Relaxed structures: Aem2 Ta3S2(010) on P63mc AlN(11-20)

2 cells of Ta3S2(010) on 3 of AlN(11-20), with [001] along [1-100]; the film is strained by −0.2% and −4.4% in the plane and +2.4% along its normal. The learned potential PET-MAD placed the film on the substrate, for up to three pairs of terminations. DFT then relaxed up to 6 Å on each side of the interface, with the rest of the substrate held and the rest of the film rigid, and the same atoms of each slab alone.

The strained slab of Aem2 Ta3S2(010) alone (32 S and 48 Ta atoms), relaxed in r2SCAN+rVV10:
80
Lattice="0 5.3721 0 -14.9154 0 0 0 0 30.24" pbc="T T F"
S -9.638 1.026 6.973
S -2.18 1.026 6.973
S -11.992 3.712 6.974
S -4.534 3.712 6.974
S -13.885 1.067 8.316
S -6.428 1.067 8.316
Ta -11.569 1.695 8.295
Ta -4.112 1.694 8.295
S -7.744 3.752 8.314
S -0.286 3.752 8.314
Ta -10.06 4.382 8.296
Ta -2.602 4.382 8.296
Ta -8.716 1.686 9.242
Ta -1.258 1.686 9.243
Ta -12.914 4.373 9.244
Ta -5.456 4.373 9.244
Ta -10.792 0.347 10.734
Ta -3.334 0.347 10.734
Ta -13.396 1.603 10.702
Ta -5.938 1.603 10.701
Ta -10.838 3.034 10.73
Ta -3.38 3.034 10.73
Ta -8.229 4.286 10.7
Ta -0.772 4.286 10.7
Ta -8.711 1.697 12.162
Ta -1.253 1.697 12.162
Ta -12.924 4.393 12.171
Ta -5.467 4.393 12.171
S -13.88 1.099 13.06
S -6.422 1.099 13.06
S -7.724 3.758 13.056
S -0.266 3.758 13.056
Ta -11.563 1.72 13.2
Ta -4.106 1.72 13.2
Ta -10.033 4.383 13.188
Ta -2.576 4.383 13.188
S -9.512 1.073 14.386
S -2.054 1.073 14.386
S -12.105 3.768 14.388
S -4.648 3.768 14.388
S -12.101 1.086 15.852
S -4.643 1.086 15.852
S -9.509 3.762 15.857
S -2.051 3.762 15.857
Ta -11.559 4.412 17.042
Ta -4.101 4.412 17.042
Ta -10.029 1.702 17.054
Ta -2.571 1.702 17.054
S -7.723 1.069 17.181
S -0.266 1.069 17.181
S -13.877 3.785 17.174
S -6.419 3.785 17.174
Ta -12.923 1.709 18.067
Ta -5.465 1.709 18.067
Ta -8.706 4.383 18.082
Ta -1.249 4.383 18.082
Ta -10.837 0.313 19.5
Ta -3.379 0.313 19.5
Ta -8.21 1.616 19.531
Ta -0.753 1.616 19.531
Ta -10.788 2.997 19.499
Ta -3.33 2.997 19.499
Ta -13.403 4.299 19.529
Ta -5.945 4.299 19.529
Ta -12.941 1.69 20.973
Ta -5.484 1.69 20.973
Ta -8.687 4.377 20.982
Ta -1.229 4.377 20.982
S -7.762 1.103 21.928
S -0.304 1.103 21.928
Ta -10.07 1.701 21.917
Ta -2.612 1.701 21.917
S -13.862 3.787 21.924
S -6.404 3.787 21.924
Ta -11.557 4.39 21.918
Ta -4.099 4.39 21.918
S -11.998 1.028 23.242
S -4.541 1.028 23.242
S -9.631 3.713 23.243
S -2.173 3.713 23.243
